Relaxed point defects in MgTe3Hg2 (P3m1)

Each is one defect in a periodic cell, named by the atoms that it adds and removes. Nearby atoms may have rearranged, and its site needn't be the most stable one. Unless it was free, the lattice is the bulk crystal's, which may come from another functional.

One Te vacancy (Hg18Mg9Te26, charge +2), relaxed in r2SCAN+rVV10:
53
Lattice="6.9062 -3.9873 -11.202 0 7.9746 -11.202 6.9062 3.9873 11.202" pbc="T T T"
Te 6.905 3.899 -19.578
Hg 6.906 1.265 -14.762
Hg 4.049 4.983 -14.679
Hg 9.792 4.982 -14.691
Te 6.902 1.297 -11.966
Te 4.596 5.318 -11.986
Te 9.219 5.313 -11.995
Mg 6.908 3.955 -11.238
Te 4.545 0.029 -8.383
Te 9.29 0.04 -8.373
Te 2.295 3.972 -8.37
Te 6.911 4.032 -8.439
Te 11.526 3.978 -8.372
Te 9.158 7.942 -8.441
Te 4.633 7.952 -8.434
Hg 6.925 -1.335 -8.168
Hg 4.661 2.711 -7.503
Hg 9.179 2.72 -7.495
Hg 2.387 6.636 -7.482
Hg 11.439 6.648 -7.5
Hg 6.905 6.641 -7.383
Te 4.523 2.624 -4.667
Te 9.29 2.655 -4.662
Te 2.245 6.578 -4.653
Te 11.549 6.577 -4.666
Te 6.888 6.649 -4.601
Hg 4.592 5.281 -3.714
Hg 9.21 5.317 -3.691
Hg 6.936 9.324 -3.71
Hg 11.57 1.36 -3.56
Hg 2.257 1.353 -3.546
Hg 6.916 1.984 -3.481
Te 4.623 5.328 -0.866
Te 9.184 5.328 -0.853
Te 6.905 9.28 -0.863
Te 2.262 1.35 -0.756
Te 6.902 1.34 -0.786
Te 11.534 1.347 -0.765
Mg 4.567 0.024 -0.031
Mg 9.234 0.016 -0.037
Mg 2.355 4.026 0.023
Mg 6.9 4.021 0.049
Mg 11.454 4.017 0.015
Mg 4.631 7.958 0.043
Mg 9.178 7.961 0.047
Mg 6.896 11.896 0.021
Te 6.917 4.001 2.834
Hg 4.665 2.587 3.721
Hg 9.191 2.582 3.697
Hg 6.92 6.643 3.769
Te 4.641 2.737 6.548
Te 9.196 2.738 6.533
Te 6.906 6.643 6.585

One Te vacancy (Hg18Mg9Te26, charge -2), relaxed in r2SCAN+rVV10:
53
Lattice="6.9062 -3.9873 -11.202 0 7.9746 -11.202 6.9062 3.9873 11.202" pbc="T T T"
Hg 6.692 1.404 -14.862
Hg 4.722 5.263 -14.932
Hg 9.051 5.492 -14.852
Te 4.568 5.342 -12.051
Te 6.857 1.369 -11.991
Te 9.16 5.365 -11.986
Mg 6.855 4.03 -11.094
Mg 11.454 3.998 -11.079
Mg 9.135 0.01 -11.015
Mg 4.546 0.058 -11.034
Mg 9.13 8.027 -11.044
Mg 13.68 7.977 -10.894
Hg 12.456 6.98 -8.517
Te 2.238 4.005 -8.35
Te 4.66 8.104 -8.378
Te 4.815 -0.133 -8.277
Te 6.887 3.999 -8.301
Te 11.396 4.238 -8.299
Te 9.367 7.963 -8.278
Hg 7.529 -2.801 -8.186
Te 8.884 -0.141 -8.234
Hg 9.363 2.501 -7.573
Hg 4.6 2.538 -7.481
Hg 7.029 6.688 -7.441
Hg 2.716 6.516 -7.229
Te 6.859 -1.354 -4.918
Te 11.521 6.718 -4.944
Te 4.548 2.639 -4.58
Te 9.141 2.691 -4.617
Te 6.894 6.682 -4.563
Te 2.234 6.7 -4.501
Hg 9.363 5.385 -3.762
Hg 6.911 1.186 -3.737
Hg 4.604 5.304 -3.657
Hg 6.926 9.364 -3.664
Hg 2.24 1.298 -3.629
Hg 11.443 1.382 -3.639
Te 6.836 1.34 -0.834
Te 4.522 5.324 -0.765
Te 9.184 5.362 -0.845
Te 6.844 9.356 -0.769
Te 2.155 1.324 -0.722
Te 11.458 1.371 -0.736
Mg 4.519 0.023 0.021
Mg 6.871 4.017 0.016
Mg 9.166 8.02 0.03
Te 6.877 4.045 2.832
Hg 9.276 2.709 3.65
Hg 6.704 6.738 3.739
Hg 4.472 2.874 3.759
Te 4.568 2.688 6.625
Te 9.222 2.663 6.576
Te 6.862 6.683 6.616

One Mg vacancy (Hg18Mg8Te27, charge -2), relaxed in r2SCAN+rVV10:
53
Lattice="6.9062 -3.9873 -11.202 0 7.9746 -11.202 6.9062 3.9873 11.202" pbc="T T T"
Te 6.906 3.989 -19.934
Hg 6.924 1.271 -14.888
Hg 4.567 5.348 -14.89
Hg 9.281 5.34 -14.888
Te 6.898 1.315 -12.022
Te 4.588 5.326 -12.023
Te 9.221 5.334 -12.021
Mg 6.907 3.991 -11.209
Te 4.634 -0.018 -8.414
Te 9.172 -0.025 -8.412
Te 2.302 4.026 -8.407
Te 6.905 3.988 -8.396
Te 11.514 4.026 -8.415
Te 4.571 7.959 -8.41
Te 9.241 7.958 -8.414
Hg 6.917 -1.531 -7.461
Hg 4.585 2.637 -7.482
Hg 9.254 2.635 -7.49
Hg 2.143 6.747 -7.471
Hg 6.919 6.68 -7.481
Hg 11.696 6.737 -7.463
Te 6.912 -1.343 -4.631
Te 4.556 2.634 -4.637
Te 9.236 2.642 -4.645
Te 2.295 6.653 -4.634
Te 6.903 6.7 -4.636
Te 11.522 6.655 -4.633
Hg 6.913 1.349 -3.724
Hg 4.639 5.3 -3.712
Hg 9.198 5.307 -3.731
Hg 11.515 1.333 -3.461
Hg 2.324 1.331 -3.443
Hg 6.941 9.296 -3.445
Te 6.876 1.325 -0.851
Te 9.196 5.339 -0.857
Te 4.576 5.327 -0.842
Te 2.098 1.217 -0.7
Te 11.634 1.26 -0.709
Te 6.907 9.518 -0.698
Mg 4.504 0.061 -0.032
Mg 9.254 0.072 -0.035
Mg 2.302 3.88 -0.034
Mg 11.473 3.915 -0.035
Mg 6.891 3.994 -0.016
Mg 4.697 8.019 -0.038
Mg 9.112 8.02 -0.029
Te 6.905 3.987 2.791
Hg 9.24 2.643 3.743
Hg 4.595 2.649 3.754
Hg 6.917 6.663 3.751
Te 4.662 2.691 6.585
Te 9.165 2.691 6.576
Te 6.902 6.59 6.582

One interstitial Te atom (Hg18Mg9Te28, charge -2), loosely relaxed in r2SCAN+rVV10:
55
Lattice="6.9062 -3.9873 -11.202 0 7.9746 -11.202 6.9062 3.9873 11.202" pbc="T T T"
Te 6.914 4.014 -19.557
Hg 9.307 5.476 -15.573
Hg 6.968 1.353 -15.12
Hg 4.521 5.363 -15.058
Te 10.698 5.622 -13.105
Te 6.882 1.247 -12.233
Te 4.665 5.316 -12.157
Mg 9.432 7.755 -11.35
Mg 4.638 -0.02 -11.159
Mg 4.726 7.927 -11.203
Mg 6.667 3.75 -11.149
Mg 2.555 3.882 -11.093
Mg 0.091 7.941 -11.143
Mg 11.561 3.987 -11.025
Te 8.872 5.134 -10.657
Te 9.008 0.147 -8.659
Te 4.705 8.047 -8.445
Te 9.228 8.077 -8.442
Te 4.482 0.06 -8.345
Te 6.704 3.822 -8.31
Te 2.391 3.91 -8.316
Te 11.591 3.903 -8.215
Hg 2.411 6.645 -7.658
Hg 6.831 -1.277 -7.574
Hg 7.009 6.533 -7.529
Hg 11.464 6.645 -7.534
Hg 9.171 2.704 -7.444
Hg 4.543 2.619 -7.05
Te 2.362 6.663 -4.795
Te 6.838 -1.253 -4.721
Te 11.515 6.664 -4.691
Te 6.956 6.89 -4.692
Te 9.218 2.725 -4.618
Te 4.579 2.685 -4.308
Hg 9.141 5.417 -3.788
Hg 11.502 1.246 -3.727
Hg 6.988 1.357 -3.651
Hg 4.742 5.493 -3.743
Hg 2.324 1.155 -3.612
Hg 6.324 9.31 -3.18
Te 11.639 1.359 -0.856
Te 4.698 5.344 -0.859
Te 9.31 5.298 -0.932
Te 7.085 1.229 -0.818
Te 2.398 1.308 -0.755
Te 7.185 9.221 -0.286
Mg 2.334 4.033 -0.203
Mg 7.017 3.952 -0.147
Te 7.099 4.008 2.611
Hg 4.553 2.953 3.172
Hg 7.004 6.539 3.829
Hg 9.198 2.594 4.004
Te 4.684 2.911 5.93
Te 6.976 6.592 6.632
Te 8.938 2.513 6.763

One interstitial Hg atom (Hg19Mg9Te27, charge +2), relaxed in r2SCAN+rVV10:
55
Lattice="6.9062 -3.9873 -11.202 0 7.9746 -11.202 6.9062 3.9873 11.202" pbc="T T T"
Te 6.808 3.93 -19.538
Hg 6.942 1.347 -14.857
Hg 4.639 5.314 -14.857
Hg 9.215 5.314 -14.843
Te 6.894 1.326 -12.03
Te 4.59 5.312 -12.028
Te 9.197 5.32 -12.023
Mg 9.2 0.049 -11.198
Mg 6.898 3.986 -11.246
Mg 4.636 7.953 -11.218
Mg 13.764 7.955 -11.198
Te 11.568 3.951 -8.454
Te 4.565 0.02 -8.434
Te 2.304 3.939 -8.435
Te 6.859 3.964 -8.439
Te 4.691 7.92 -8.359
Te 9.205 8.027 -8.44
Te 9.21 0.114 -8.337
Hg 6.793 -1.254 -7.37
Hg 4.594 2.639 -7.4
Hg 2.326 6.504 -7.386
Hg 9.225 2.955 -7.34
Hg 7.178 6.492 -7.319
Hg 11.277 6.493 -7.35
Te 6.916 -1.34 -4.596
Te 4.651 2.689 -4.599
Te 9.21 2.651 -4.58
Te 6.899 6.646 -4.57
Te 11.514 6.643 -4.585
Te 2.296 6.669 -4.608
Hg 2.305 1.326 -4.089
Hg 6.926 1.299 -3.655
Hg 11.517 1.288 -3.656
Hg 4.582 5.338 -3.659
Hg 6.876 9.315 -3.657
Hg 9.223 5.309 -3.649
Te 2.294 1.333 -0.943
Te 6.902 1.338 -0.826
Te 11.505 1.337 -0.827
Te 4.597 5.317 -0.829
Te 9.198 5.319 -0.826
Te 6.9 9.307 -0.827
Mg 4.593 7.978 -0.056
Mg 9.203 0.003 -0.045
Mg 6.9 3.994 -0.034
Mg 11.496 3.993 -0.033
Mg 9.195 7.971 -0.033
Hg 2.289 1.337 1.97
Te 6.944 4.003 2.767
Hg 4.736 2.708 3.813
Hg 9.22 2.682 3.801
Hg 6.955 6.616 3.798
Te 4.578 2.645 6.589
Te 9.2 2.597 6.6
Te 6.852 6.672 6.593

One interstitial Hg atom (Hg19Mg9Te27, charge +1, atomic moments summing to 0.6 μB), relaxed in r2SCAN+rVV10:
55
Lattice="6.9062 -3.9873 -11.202 0 7.9746 -11.202 6.9062 3.9873 11.202" pbc="T T T"
Mg 6.901 3.995 -22.378
Te 6.768 3.914 -19.513
Hg 6.935 1.328 -14.857
Hg 4.626 5.317 -14.856
Hg 9.21 5.314 -14.866
Te 6.904 1.322 -12.02
Te 4.587 5.329 -12.017
Te 9.194 5.322 -12.035
Mg 9.197 -0.006 -11.177
Mg 6.896 3.99 -11.231
Te 11.555 3.96 -8.456
Te 4.576 0.014 -8.417
Te 2.309 3.963 -8.424
Te 6.892 3.977 -8.433
Te 9.211 7.994 -8.437
Te 9.201 0.156 -8.313
Te 4.734 7.892 -8.324
Hg 6.839 -1.286 -7.4
Hg 4.617 2.656 -7.444
Hg 2.313 6.56 -7.405
Hg 9.228 2.876 -7.341
Hg 7.097 6.537 -7.336
Hg 11.335 6.52 -7.341
Te 6.904 -1.332 -4.6
Te 4.655 2.689 -4.644
Te 9.211 2.667 -4.555
Te 6.912 6.641 -4.552
Te 11.505 6.635 -4.555
Te 2.298 6.655 -4.604
Hg 2.316 1.325 -4.007
Hg 6.918 1.312 -3.655
Hg 11.528 1.306 -3.658
Hg 4.595 5.323 -3.659
Hg 6.898 9.314 -3.66
Hg 9.218 5.312 -3.61
Te 2.288 1.332 -1.083
Te 6.884 1.33 -0.817
Te 11.513 1.332 -0.819
Te 4.583 5.308 -0.821
Te 9.198 5.319 -0.789
Te 6.899 9.321 -0.823
Mg 4.585 0.007 0.013
Mg 9.2 0.004 -0.031
Mg 6.89 3.989 -0.019
Mg 11.504 3.988 -0.01
Mg 4.591 7.979 -0.047
Mg 9.194 7.982 -0.017
Hg 2.314 1.33 1.897
Te 6.925 3.988 2.777
Hg 4.682 2.689 3.796
Hg 9.216 2.655 3.759
Hg 6.939 6.625 3.757
Te 9.207 2.599 6.558
Te 4.588 2.651 6.594
Te 6.862 6.67 6.554

Te in place of one Mg atom (Hg18Mg8Te28, charge +2), loosely relaxed in r2SCAN+rVV10:
54
Lattice="6.9062 -3.9873 -11.202 0 7.9746 -11.202 6.9062 3.9873 11.202" pbc="T T T"
Te 6.879 3.983 -22.325
Te 6.926 3.98 -19.433
Hg 6.913 1.361 -14.854
Hg 4.64 5.3 -14.872
Hg 9.192 5.301 -14.855
Te 6.893 1.343 -12.023
Te 4.624 5.304 -12.039
Te 9.203 5.325 -12.023
Mg 9.183 0.07 -11.15
Mg 11.436 3.945 -11.159
Mg 6.915 3.991 -11.176
Mg 9.105 7.948 -11.155
Mg 4.576 0.121 -11.143
Mg 2.406 3.935 -11.141
Mg 4.663 7.911 -11.144
Te 4.569 0.011 -8.369
Te 9.244 0.009 -8.379
Te 2.296 3.943 -8.37
Te 6.895 3.986 -8.379
Te 11.512 3.952 -8.386
Te 4.636 8.005 -8.374
Te 9.179 7.997 -8.378
Hg 6.916 -1.176 -7.434
Hg 4.631 2.66 -7.404
Hg 9.191 2.669 -7.431
Hg 2.486 6.544 -7.403
Hg 6.918 6.62 -7.417
Hg 11.389 6.569 -7.445
Te 6.907 -1.348 -4.63
Te 4.616 2.659 -4.584
Te 9.183 2.667 -4.616
Te 6.911 6.625 -4.599
Te 2.29 6.652 -4.611
Te 11.526 6.656 -4.638
Hg 2.274 1.326 -3.894
Hg 11.509 1.321 -3.814
Hg 6.899 9.31 -3.836
Hg 6.924 1.298 -3.687
Hg 4.606 5.322 -3.69
Hg 9.249 5.319 -3.698
Te 2.409 1.371 -0.916
Te 11.296 1.475 -0.906
Te 9.171 5.321 -0.859
Te 6.944 9.118 -0.902
Te 6.867 1.341 -0.848
Te 4.587 5.304 -0.845
Mg 6.887 3.99 0.004
Te 6.908 3.987 2.801
Hg 4.645 2.679 3.774
Hg 9.192 2.666 3.777
Hg 6.908 6.614 3.769
Te 4.564 2.644 6.592
Te 9.231 2.631 6.592
Te 6.879 6.691 6.587

Te in place of one Mg atom (Hg18Mg8Te28, charge +1, atomic moments summing to 0.6 μB), loosely relaxed in r2SCAN+rVV10:
54
Lattice="6.9062 -3.9873 -11.202 0 7.9746 -11.202 6.9062 3.9873 11.202" pbc="T T T"
Te 6.958 3.988 -19.329
Hg 6.905 1.327 -14.875
Hg 4.622 5.312 -14.885
Hg 9.21 5.316 -14.864
Te 6.938 1.375 -12.036
Te 4.663 5.331 -12.044
Te 9.265 5.364 -12.024
Mg 9.175 -0.041 -11.202
Mg 4.617 0.156 -11.166
Mg 2.439 3.959 -11.16
Mg 6.969 4.026 -11.204
Mg 4.545 7.97 -11.201
Te 13.206 7.65 -10.928
Te 4.604 0.014 -8.389
Te 9.259 0.016 -8.41
Te 2.307 3.969 -8.385
Te 6.9 3.987 -8.412
Te 11.529 3.991 -8.398
Te 4.655 8.01 -8.408
Te 9.233 7.983 -8.4
Hg 9.211 2.679 -7.481
Hg 6.946 6.632 -7.473
Hg 6.952 -1.173 -7.416
Hg 4.626 2.662 -7.423
Hg 2.522 6.564 -7.383
Hg 11.468 6.603 -7.373
Te 9.182 2.668 -4.657
Te 6.914 -1.325 -4.608
Te 4.602 2.654 -4.606
Te 6.897 6.613 -4.649
Te 11.494 6.64 -4.573
Te 2.3 6.653 -4.593
Hg 11.549 1.372 -3.879
Hg 6.966 9.303 -3.896
Hg 6.92 1.335 -3.665
Hg 4.615 5.305 -3.664
Hg 9.202 5.299 -3.675
Hg 2.34 1.332 -3.596
Te 11.239 1.573 -0.991
Te 6.98 9.015 -0.982
Te 2.201 1.273 -0.788
Te 6.824 1.347 -0.83
Te 4.568 5.273 -0.828
Te 9.177 5.326 -0.837
Mg 9.12 0.04 0.009
Mg 6.887 3.994 0.011
Mg 4.592 7.917 0.012
Te 6.913 3.988 2.806
Hg 9.219 2.658 3.743
Hg 4.638 2.671 3.784
Hg 6.913 6.628 3.757
Te 4.597 2.657 6.595
Te 9.258 2.697 6.563
Te 6.968 6.666 6.571

Mg in place of one Te atom (Hg18Mg10Te26, charge +2), loosely relaxed in r2SCAN+rVV10:
54
Lattice="6.9062 -3.9873 -11.202 0 7.9746 -11.202 6.9062 3.9873 11.202" pbc="T T T"
Mg 7.011 3.934 -16.82
Hg 4.508 5.388 -14.895
Hg 7.313 1.174 -14.83
Hg 9.54 5.043 -14.837
Te 6.933 1.324 -12.058
Te 4.631 5.296 -12.087
Te 9.223 5.291 -12.062
Mg 6.917 3.98 -11.238
Mg 2.365 3.967 -11.141
Mg 4.653 7.922 -11.141
Te 4.503 0.039 -8.474
Te 9.099 8.028 -8.476
Te 9.368 -0.078 -8.42
Te 6.956 3.939 -8.435
Te 11.658 3.899 -8.424
Te 2.347 4.387 -8.382
Te 4.282 7.715 -8.385
Hg 0.99 7.439 -8.236
Hg 4.513 2.78 -7.655
Hg 9.301 2.618 -7.588
Hg 6.754 6.632 -7.643
Hg 6.913 -0.666 -7.359
Hg 10.894 6.294 -7.327
Te 2.439 6.562 -4.926
Te 4.552 2.576 -4.755
Te 6.939 6.72 -4.752
Te 9.299 2.609 -4.713
Te 6.995 -1.412 -4.64
Te 11.634 6.617 -4.635
Hg 6.927 1.603 -3.653
Hg 4.92 5.124 -3.674
Hg 8.999 5.181 -3.662
Hg 11.592 1.279 -3.649
Hg 2.268 1.352 -3.643
Hg 6.864 9.322 -3.644
Te 6.92 1.306 -0.86
Te 4.618 5.308 -0.886
Te 9.234 5.313 -0.865
Te 2.359 1.321 -0.798
Te 11.563 1.295 -0.795
Te 6.939 9.257 -0.801
Mg 9.232 -0.031 -0.085
Mg 11.543 3.976 -0.086
Mg 2.31 3.993 -0.007
Mg 6.925 3.974 -0.02
Mg 4.601 7.966 -0.011
Te 6.879 3.994 2.775
Hg 4.805 2.312 3.63
Hg 7.291 6.633 3.637
Hg 9.161 2.68 3.784
Te 4.631 2.668 6.488
Te 6.905 6.608 6.494
Te 9.151 2.684 6.576
Mg 6.972 3.948 10.98

Mg in place of one Te atom (Hg18Mg10Te26, charge +4), relaxed in r2SCAN+rVV10:
54
Lattice="6.9062 -3.9873 -11.202 0 7.9746 -11.202 6.9062 3.9873 11.202" pbc="T T T"
Mg 6.95 3.968 -16.226
Hg 6.985 1.081 -14.864
Hg 4.458 5.441 -14.9
Hg 9.476 5.366 -14.863
Te 6.896 1.364 -12.089
Te 4.6 5.316 -12.103
Te 9.164 5.298 -12.092
Mg 9.176 0.031 -11.302
Mg 6.872 3.999 -11.256
Mg 11.46 3.994 -11.303
Te 4.493 -0.041 -8.509
Te 9.264 -0.012 -8.505
Te 2.194 3.917 -8.5
Te 11.537 3.945 -8.506
Te 6.85 4.002 -8.473
Te 4.609 8.083 -8.499
Te 9.187 8.069 -8.512
Hg 4.552 2.633 -7.656
Hg 9.168 2.678 -7.68
Hg 6.904 6.678 -7.664
Hg 2.899 6.293 -7.371
Hg 6.88 -0.649 -7.331
Hg 10.916 6.326 -7.309
Te 4.6 2.616 -4.796
Te 9.28 2.616 -4.819
Te 6.94 6.665 -4.803
Te 6.946 -1.29 -4.617
Te 2.381 6.594 -4.632
Te 11.491 6.614 -4.603
Hg 2.4 1.358 -3.667
Hg 6.946 9.199 -3.657
Hg 11.485 1.338 -3.643
Hg 6.967 1.667 -3.629
Hg 5.004 5.09 -3.605
Hg 8.963 5.108 -3.638
Te 6.895 1.331 -0.876
Te 2.325 1.36 -0.852
Te 4.601 5.315 -0.871
Te 9.198 5.321 -0.88
Te 11.461 1.351 -0.838
Te 6.885 9.262 -0.847
Mg 4.599 -0.023 -0.099
Mg 9.183 -0.034 -0.111
Mg 11.52 4.018 -0.109
Mg 9.223 7.985 -0.103
Mg 6.903 3.987 -0.05
Te 6.888 3.992 2.726
Hg 4.642 2.719 3.766
Hg 9.127 2.691 3.78
Hg 6.857 6.578 3.768
Te 4.73 2.702 6.537
Te 9.123 2.707 6.546
Te 6.916 6.518 6.538
Mg 6.895 3.99 10.488

Mg in place of one Te atom (Hg18Mg10Te26, charge -2), relaxed in r2SCAN+rVV10:
54
Lattice="6.9062 -3.9873 -11.202 0 7.9746 -11.202 6.9062 3.9873 11.202" pbc="T T T"
Te 6.878 4.05 -19.567
Hg 5.744 5.642 -16.165
Hg 6.905 1.479 -15.018
Hg 8.714 5.622 -15.026
Mg 6.881 6.639 -13.386
Te 6.865 1.349 -12.06
Te 4.679 5.378 -12.113
Te 9.124 5.358 -11.769
Mg 6.873 -3.936 -11.173
Mg 9.153 -0.007 -11.19
Mg 11.506 3.984 -11.147
Mg 4.557 8 -11.068
Mg 6.831 3.935 -10.988
Te 4.365 0.133 -8.476
Te 9.137 -0.009 -8.388
Te 2.275 4.047 -8.397
Te 11.463 4.01 -8.327
Te 4.593 7.986 -8.306
Te 6.844 3.966 -8.232
Te 9.206 8.037 -8.242
Hg 6.654 -1.189 -7.55
Hg 9.216 2.642 -7.284
Hg 11.53 6.642 -7.272
Hg 2.27 6.673 -7.341
Hg 6.911 6.655 -7.296
Hg 4.51 2.708 -7.2
Hg 7.233 0.146 -5.021
Te 8.898 2.426 -4.494
Te 7.062 6.568 -4.501
Te 2.377 6.786 -4.537
Te 11.535 7.01 -4.479
Te 4.76 2.513 -4.443
Hg 9.718 5.004 -3.944
Hg 11.389 1.26 -3.826
Hg 2.288 1.351 -3.826
Hg 4.691 5.247 -3.793
Hg 7.02 9.291 -3.787
Te 6.888 1.218 -0.929
Te 11.468 1.352 -0.865
Te 9.138 5.351 -0.918
Te 2.281 1.332 -0.849
Te 4.558 5.312 -0.834
Te 6.878 9.348 -0.824
Mg 11.423 4.033 -0.063
Mg 6.888 3.976 -0.033
Mg 9.193 7.987 -0.029
Mg 9.213 0.083 0.203
Te 6.84 3.978 2.802
Hg 6.901 6.651 3.791
Hg 4.554 2.691 3.86
Hg 9.115 2.716 4
Te 6.816 6.696 6.632
Te 4.525 2.524 6.663
Te 9.415 2.617 6.755

Mg in place of one Te atom (Hg18Mg10Te26, charge -4), loosely relaxed in r2SCAN+rVV10:
54
Lattice="6.9062 -3.9873 -11.202 0 7.9746 -11.202 6.9062 3.9873 11.202" pbc="T T T"
Te 6.95 4.039 -19.711
Te 4.656 3.149 -15.691
Hg 5.334 5.939 -15.611
Hg 8.463 5.714 -15.422
Hg 6.924 1.562 -15
Mg 6.916 6.637 -13.357
Te 6.891 1.347 -12.061
Te 4.694 5.352 -11.924
Te 9.146 5.362 -11.845
Mg 11.517 3.99 -11.128
Mg 4.568 8.003 -11.011
Mg 6.908 3.932 -10.948
Mg 9.26 8.011 -10.946
Te 9.169 -0.062 -8.512
Te 4.687 -0.039 -8.447
Te 2.253 3.953 -8.441
Te 11.393 4.045 -8.304
Te 4.601 7.975 -8.258
Te 6.866 3.929 -8.2
Te 9.244 8.044 -8.2
Hg 4.494 2.539 -7.356
Hg 2.224 6.6 -7.426
Hg 9.203 2.472 -7.298
Hg 6.938 6.636 -7.3
Hg 11.674 6.739 -7.31
Hg 7.057 -1.413 -6.75
Te 4.561 2.654 -4.553
Te 2.38 6.785 -4.619
Te 8.804 2.356 -4.484
Te 7.167 6.523 -4.509
Hg 6.722 0.396 -4.394
Hg 9.996 4.855 -4.26
Hg 6.908 9.265 -3.962
Hg 2.154 1.419 -3.871
Hg 4.695 5.371 -3.918
Hg 11.316 1.173 -3.796
Te 9.203 5.314 -1.031
Te 2.314 1.323 -0.893
Te 11.493 1.333 -0.855
Te 4.629 5.347 -0.911
Te 6.892 9.268 -0.926
Te 6.926 1.242 -0.728
Mg 2.332 4.004 -0.066
Mg 9.2 7.918 -0.062
Mg 6.911 11.921 -0.063
Mg 6.953 4.02 -0.039
Mg 11.427 4.036 -0.002
Te 6.89 4.017 2.784
Hg 4.569 2.744 3.806
Hg 9.27 2.828 3.848
Hg 6.827 6.68 3.789
Te 4.463 2.482 6.61
Te 6.675 6.759 6.637
Te 9.231 2.701 6.656

Mg in place of one Te atom (Hg18Mg10Te26, charge -1, atomic moments summing to 0.6 μB), relaxed in r2SCAN+rVV10:
54
Lattice="6.9062 -3.9873 -11.202 0 7.9746 -11.202 6.9062 3.9873 11.202" pbc="T T T"
Te 6.85 4.023 -19.539
Hg 5.771 5.591 -16.096
Hg 6.818 1.418 -15.004
Hg 8.956 5.491 -14.982
Mg 6.855 6.655 -13.491
Te 4.671 5.394 -12.176
Te 6.861 1.343 -12.056
Te 9.1 5.374 -11.884
Mg 6.873 -3.923 -11.164
Mg 9.14 -0.007 -11.165
Mg 11.513 3.98 -11.172
Mg 4.552 8.002 -11.089
Mg 6.796 3.943 -11.046
Te 4.403 0.115 -8.38
Te 11.44 4.019 -8.359
Te 2.274 4.054 -8.405
Te 9.148 0.027 -8.341
Te 6.846 3.993 -8.283
Te 4.586 7.986 -8.315
Te 9.178 8.026 -8.286
Hg 6.717 -1.221 -7.606
Hg 9.196 2.701 -7.262
Hg 11.469 6.631 -7.266
Hg 2.271 6.687 -7.35
Hg 6.902 6.656 -7.296
Hg 4.517 2.756 -7.22
Hg 7.355 0.072 -4.899
Te 4.786 2.512 -4.47
Te 8.897 2.483 -4.482
Te 7.005 6.599 -4.497
Te 2.318 6.714 -4.534
Te 11.487 6.965 -4.479
Hg 9.592 5.073 -3.861
Hg 2.329 1.337 -3.814
Hg 11.386 1.364 -3.804
Hg 4.686 5.224 -3.745
Hg 7.05 9.3 -3.731
Te 6.867 1.217 -0.985
Te 11.47 1.36 -0.857
Te 9.163 5.338 -0.861
Te 2.273 1.344 -0.848
Te 4.548 5.306 -0.816
Te 6.881 9.356 -0.805
Mg 6.888 3.966 -0.04
Mg 11.452 4.019 0.009
Mg 9.207 7.992 -0.031
Mg 9.187 0.111 0.151
Te 6.833 3.979 2.789
Hg 6.891 6.658 3.751
Hg 4.559 2.673 3.853
Hg 9.08 2.694 3.981
Te 6.852 6.674 6.594
Te 4.582 2.612 6.664
Te 9.424 2.606 6.731

Mg in place of one Te atom (Hg18Mg10Te26, charge -3, atomic moments summing to 0.6 μB), loosely relaxed in r2SCAN+rVV10:
54
Lattice="6.9062 -3.9873 -11.202 0 7.9746 -11.202 6.9062 3.9873 11.202" pbc="T T T"
Te 6.898 4.048 -19.641
Hg 5.641 5.734 -15.897
Hg 8.684 5.609 -15.11
Hg 6.906 1.486 -15.022
Mg 6.808 6.693 -13.439
Te 6.863 1.362 -12.07
Te 4.658 5.379 -12.024
Te 9.112 5.371 -11.812
Mg 9.174 0.019 -11.223
Mg 11.488 4 -11.145
Mg 6.843 3.952 -10.982
Mg 4.543 8.01 -11.027
Mg 9.205 8.046 -10.99
Te 4.484 0.072 -8.498
Te 9.133 -0.033 -8.443
Te 2.283 4.003 -8.401
Te 11.445 4.013 -8.323
Te 4.59 7.988 -8.272
Te 6.856 3.954 -8.225
Te 9.218 8.035 -8.234
Hg 2.231 6.654 -7.394
Hg 9.215 2.569 -7.305
Hg 6.921 6.646 -7.293
Hg 11.59 6.672 -7.307
Hg 6.763 -1.266 -7.18
Hg 4.521 2.62 -7.25
Hg 7.09 0.199 -4.729
Te 2.381 6.746 -4.584
Te 8.88 2.407 -4.501
Te 4.735 2.535 -4.47
Te 7.086 6.561 -4.502
Te 11.557 7.044 -4.501
Hg 9.77 4.986 -4.064
Hg 7.012 9.309 -3.858
Hg 11.377 1.242 -3.824
Hg 2.281 1.356 -3.827
Hg 4.686 5.261 -3.843
Te 9.142 5.352 -0.978
Te 2.279 1.34 -0.86
Te 11.459 1.35 -0.869
Te 4.577 5.335 -0.864
Te 6.875 9.316 -0.866
Te 6.876 1.247 -0.836
Mg 11.407 4.046 -0.066
Mg 13.775 0.017 -0.02
Mg 6.904 4.005 -0.021
Mg 9.186 7.964 -0.023
Te 6.871 3.984 2.804
Hg 4.542 2.73 3.828
Hg 6.889 6.652 3.783
Hg 9.203 2.756 3.942
Te 4.539 2.522 6.634
Te 6.799 6.699 6.631
Te 9.404 2.629 6.722
